Relaxed crystal structures

NaAg2LuF8 (I422), relaxed in r2SCAN:
{"group": "I422", "cell": {"a": 5.437, "c": 10.758}, "sites": [["Na", "2a", 0, 0, 0], ["Ag", "4d", 0, 0.5, 0.25], ["Lu", "2b", 0, 0, 0.5], ["F", "16k", 0.1831, 0.2909, 0.6147]]}

Cs2AgF6 (I4/mmm), relaxed in HSE06:
{"group": "I4/mmm", "cell": {"a": 6.366, "c": 9.707}, "sites": [["Cs", "4d", 0, 0.5, 0.25], ["Ag", "2a", 0, 0, 0], ["F", "8h", 0.2121, 0.2121, 0], ["F", "4e", 0, 0, 0.2151]]}

Na2Ag2F9 (C2/m), relaxed in r2SCAN:
{"group": "I2/m", "cell": {"a": 5.713, "b": 10.234, "c": 5.658, "beta": 92.14}, "sites": [["Na", "4g", 0, 0.2413, 0], ["Ag", "2d", 0.5, 0, 0], ["Ag", "2c", 0.5, 0.5, 0], ["F", "8j", 0.6505, 0.1324, 0.1936], ["F", "8j", 0.1737, 0.1294, 0.3325], ["F", "2a", 0, 0, 0]]}

Na2Ag2F9 (C2), relaxed in r2SCAN:
{"group": "C2", "cell": {"a": 7.693, "b": 6.476, "c": 7.553, "beta": 101.34}, "sites": [["Na", "2a", 0, 0.54, 0], ["Na", "2b", 0, 0.3851, 0.5], ["Ag", "4c", 0.0628, -0.0737, 0.728], ["F", "2a", 0, 0.9048, 0], ["F", "4c", 0.1274, 0.2106, 0.7575], ["F", "4c", 0.997, 0.64, 0.7026], ["F", "4c", 0.2898, 0.8377, 0.8547], ["F", "4c", 0.8428, 0.0043, 0.568]]}

Cs2Ag2F9 (P422), relaxed in r2SCAN:
{"group": "P422", "cell": {"a": 5.734, "c": 8.562}, "sites": [["Cs", "1a", 0, 0, 0], ["Cs", "1b", 0, 0, 0.5], ["Ag", "2h", 0.5, 0.5, 0.2532], ["F", "1c", 0.5, 0.5, 0], ["F", "8p", 0.7771, 0.6847, 0.2615]]}

CsAgF5 (P21), relaxed in r2SCAN:
{"group": "P2_1", "cell": {"a": 6.369, "b": 5.212, "c": 7.963, "beta": 75.21}, "sites": [["Cs", "2a", 0.3032, 0.75, 0.3246], ["Ag", "2a", 0.8486, 0.1315, 0.1652], ["F", "2a", 1.1038, -0.0383, 0.0136], ["F", "2a", 0.5957, 0.2904, 0.3136], ["F", "2a", 0.7984, -0.1744, 0.3321], ["F", "2a", 0.0282, 0.2713, 0.3013], ["F", "2a", 0.6689, -0.0092, 0.0315]]}

RbAgF5 (P21), relaxed in r2SCAN:
{"group": "P2_1", "cell": {"a": 6.102, "b": 5.006, "c": 7.581, "beta": 77.67}, "sites": [["Rb", "2a", 0.3008, 0.75, 0.3245], ["Ag", "2a", 0.8335, 0.1256, 0.1684], ["F", "2a", 0.1249, 0.9363, -0.0041], ["F", "2a", 0.555, 0.2779, 0.3362], ["F", "2a", 0.7987, 0.8179, 0.3242], ["F", "2a", 0.0248, 0.27, 0.3136], ["F", "2a", 0.6456, 0.9714, 0.0263]]}

CsAgF5 (P21), relaxed in r2SCAN:
{"group": "P2_1", "cell": {"a": 6.513, "b": 5.09, "c": 7.905, "beta": 76.2}, "sites": [["Cs", "2a", 0.3014, 0.75, 0.3249], ["Ag", "2a", 0.8409, 0.1196, 0.1636], ["F", "2a", 0.1147, 0.9229, 0.9971], ["F", "2a", 0.5773, 0.2812, 0.3221], ["F", "2a", 0.8009, 0.8224, 0.3188], ["F", "2a", 0.0196, 0.266, 0.2988], ["F", "2a", 0.6657, 0.9659, 0.03]]}

Rb3Ag2F11 (I4/mmm), relaxed in r2SCAN:
{"group": "I4/mmm", "cell": {"a": 5.821, "c": 17.188}, "sites": [["Rb", "2a", 0, 0, 0], ["Rb", "4d", 0, 0.5, 0.25], ["Ag", "4e", 0, 0, 0.3814], ["F", "2b", 0, 0, 0.5], ["F", "4e", 0, 0, 0.2604], ["F", "16m", 0.2331, 0.2331, 0.3804]]}

CsNaAgF6 (P4/nmm), relaxed in r2SCAN:
{"group": "P4/nmm", "origin": 1, "cell": {"a": 5.831, "c": 10.144}, "sites": [["Cs", "2a", 0, 0, 0], ["Na", "2c", 0, 0.5, 0.6652], ["Ag", "2c", 0, 0.5, 0.2524], ["F", "2c", 0, 0.5, 0.0427], ["F", "2c", 0, 0.5, 0.4543], ["F", "8j", 0.2342, 0.7342, 0.2449]]}
